Relaxed point defects in Pt7Ag3 (Amm2)

Each is one defect in a periodic cell, named by the atoms that it adds and removes. Nearby atoms may have rearranged, and its site needn't be the most stable one. Unless it was free, the lattice is the bulk crystal's, which may come from another functional.

One interstitial Be atom (Ag21BePt49), relaxed in r2SCAN with the lattice free:
71
Lattice="-8.0247 -3.9979 0 12.0371 5.9968 9.9037 12.0312 20.0012 19.8074" pbc="T T T"
Pt -4.008 -1.835 1.938
Pt -1.973 0.03 2.001
Pt -4.006 0.042 3.919
Pt -0.031 0.012 3.943
Pt 2 2.02 3.909
Ag -4.012 2.011 5.927
Ag 0.001 2.037 5.908
Ag 4.002 2.023 5.912
Pt 2.006 4.015 5.851
Pt 6.018 4.013 5.857
Pt 8.024 4.042 7.847
Ag 2.012 2.01 7.864
Pt 0.001 4.01 7.897
Pt 4.016 4.014 7.902
Ag 2.005 6 7.874
Ag 6.018 6.008 7.874
Pt 3.995 2.003 9.868
Ag 2.011 4.011 9.854
Ag 6.035 3.998 9.863
Pt -0.006 5.994 9.891
Pt 4.015 6.006 9.891
Pt 8.032 6.036 9.868
Ag 6.017 7.999 9.857
Pt 0.013 7.964 11.824
Pt 4.004 8 11.819
Pt 8.031 7.998 11.819
Pt 12.021 8.034 11.824
Pt 5.997 6.029 11.901
Pt 6.037 9.969 11.901
Pt 10.03 9.998 11.895
Pt 6.017 7.999 13.826
Pt 10.028 8.011 13.822
Pt 4.003 9.959 13.823
Pt 8.03 9.983 13.798
Pt 12.029 10.013 13.798
Pt 6.021 11.98 13.813
Pt 10.032 11.985 13.822
Pt 6.016 9.984 15.754
Pt 10.03 9.998 15.754
Ag 4.02 11.976 15.816
Ag 8.021 11.962 15.812
Ag 12.033 11.989 15.83
Pt 6.043 13.988 15.753
Pt 10.029 13.984 15.761
Ag 10.068 16 17.733
Ag 6.01 11.99 17.768
Ag 10.029 11.989 17.777
Pt 4.008 14.002 17.792
Pt 8.023 13.955 17.751
Pt 12.031 13.983 17.806
Pt 16.045 13.987 17.8
Pt 8.02 16.001 19.549
Ag 10.011 13.999 19.767
Ag 14.036 13.986 19.757
Pt 12.052 15.995 19.771
Pt 16.04 15.959 19.771
Ag 10.012 17.995 19.764
Ag 14.053 18.005 19.764
Be 8.02 16.001 21.661
Pt 16.043 17.833 21.745
Pt 12.033 18 21.729
Pt 10.192 15.986 21.815
Pt 14.007 15.968 21.809
Pt 13.873 20.013 21.815
Pt 10.028 18.003 23.724
Pt 14.037 17.996 23.724
Pt 16.045 19.999 23.823
Pt 20.09 19.984 23.75
Pt 14.01 20.012 25.657
Ag 20.057 21.998 25.729
Ag 18.01 21.999 27.637
